Relaxed point defects in YSe2 (Immm)

Each is one defect in a periodic cell, named by the atoms that it adds and removes. Nearby atoms may have rearranged, and its site needn't be the most stable one. Unless it was free, the lattice is the bulk crystal's, which may come from another functional.

Se in place of one Y atom (Se33Y15, charge -3), loosely relaxed in r2SCAN+rVV10:
48
Lattice="-8.1236 5.6431 0 8.1236 5.6431 0 0 0 -13.2705" pbc="T T T"
Se -0.012 4.265 -13.259
Se -0.007 7.04 -13.269
Se -4.095 4.233 -13.215
Se 4.076 4.228 -13.218
Se -4.13 7.052 -13.208
Se 4.104 7.056 -13.223
Y -2.063 8.409 -11.55
Y -2.007 2.897 -11.497
Y 2.002 2.897 -11.503
Y 2.071 8.41 -11.545
Se -6.162 5.644 -10.68
Se 6.17 5.629 -10.667
Se -2.016 5.669 -10.492
Se 2.003 5.677 -10.484
Se 4.054 2.832 -9.482
Se 0.003 8.562 -9.51
Se -0.007 2.699 -9.438
Se -4.054 2.828 -9.441
Se 0.005 11.093 -9.248
Y 0 5.429 -8.666
Y 4.075 5.635 -8.586
Y -4.066 5.659 -8.579
Se -6.233 4.613 -6.661
Se -1.632 6.843 -6.747
Se 1.76 4.421 -6.6
Se -2.282 4.539 -6.593
Se 6.121 6.709 -6.573
Se 2.24 6.766 -6.648
Se 5.722 4.378 -6.55
Se -5.651 6.922 -6.54
Y -0.021 5.643 -4.568
Y 4.074 5.641 -4.563
Y 8.077 5.623 -4.645
Y -4.141 5.614 -4.509
Se -0.028 2.806 -3.865
Se -0.007 8.455 -3.869
Se -4.088 8.442 -3.775
Se 4.042 8.453 -3.813
Se -6.182 5.641 -2.685
Se -2.045 5.643 -2.683
Se 2.011 5.639 -2.693
Se 6.113 5.636 -2.691
Y -2.026 2.815 -1.834
Y 1.979 2.815 -1.826
Y -2.017 8.467 -1.849
Y 1.991 8.466 -1.849
Se -0.023 1.438 -0.003
Se -0.011 9.853 -0.008

Se in place of one Y atom (Se33Y15, charge -5), relaxed in r2SCAN+rVV10:
48
Lattice="-8.1236 5.6431 0 8.1236 5.6431 0 0 0 -13.2705" pbc="T T T"
Se 0.007 4.243 -13.268
Se -4.108 4.228 -13.216
Se 4.105 4.23 -13.202
Se -4.112 7.045 -13.212
Se 4.112 7.043 -13.205
Y -2.04 2.887 -11.501
Y 2.04 2.89 -11.489
Y -2.046 8.386 -11.512
Y 2.057 8.393 -11.5
Se -6.149 5.643 -10.559
Se 6.166 5.63 -10.639
Se -1.997 5.64 -10.462
Se 1.949 5.647 -10.337
Se 0.004 2.702 -9.478
Se -4.053 8.469 -9.461
Se 4.07 8.456 -9.451
Se 0.017 8.568 -9.489
Se -0.026 11.242 -9.196
Y -0.117 5.6 -8.454
Y 4.166 5.639 -8.456
Y -3.924 5.642 -8.414
Se -2.058 4.194 -6.611
Se 5.937 4.234 -6.574
Se 1.931 4.436 -6.647
Se -5.955 4.475 -6.6
Se -5.896 6.838 -6.562
Se 1.943 6.809 -6.65
Se 5.932 7.035 -6.566
Se -2.038 7.063 -6.62
Y 8 5.638 -4.855
Y -4.022 5.627 -4.658
Y -0.121 5.633 -4.691
Y 4.146 5.632 -4.651
Se -0.03 2.806 -3.872
Se -0.027 8.464 -3.878
Se 4.049 2.815 -3.798
Se 4.045 8.453 -3.801
Se -6.175 5.635 -2.839
Se 1.995 5.635 -2.798
Se -2.038 5.636 -2.688
Se 6.136 5.635 -2.749
Y -2.024 2.807 -1.859
Y 1.982 2.799 -1.887
Y -2.02 8.466 -1.864
Y 1.981 8.475 -1.891
Se 0.004 1.426 -0.012
Se 0.01 7.032 0
Se 0.005 9.85 -0.013
